Relaxed structures from a DFT study of gaseous GeI3; name: triiodogermyl radical

They can include metastable forms and fragments. An ion may have rearranged or come apart. Learned potentials proposed many of the starting structures.

The neutral form of GeI3 (1 Ge and 3 I atoms, doublet), relaxed in ωB97X-D3(BJ):
4
pbc="F F F"
Ge -0.372 -0.096 0.493
I 1.672 1.127 1.218
I -1.583 1.254 -1.215
I 0.283 -2.285 -0.497

The cation of GeI3 (1 Ge and 3 I atoms, charge +1, singlet), relaxed in ωB97X-D3(BJ):
4
pbc="F F F"
Ge -0.001 0 0.002
I 1.962 1.171 0.696
I -1.929 1.218 -0.707
I -0.031 -2.389 0.009

The anion of GeI3 (1 Ge and 3 I atoms, charge -1, singlet), relaxed in ωB97X-D3(BJ):
4
pbc="F F F"
Ge -0.616 -0.113 0.751
I 1.724 1.038 1.143
I -1.362 1.31 -1.342
I 0.254 -2.235 -0.551
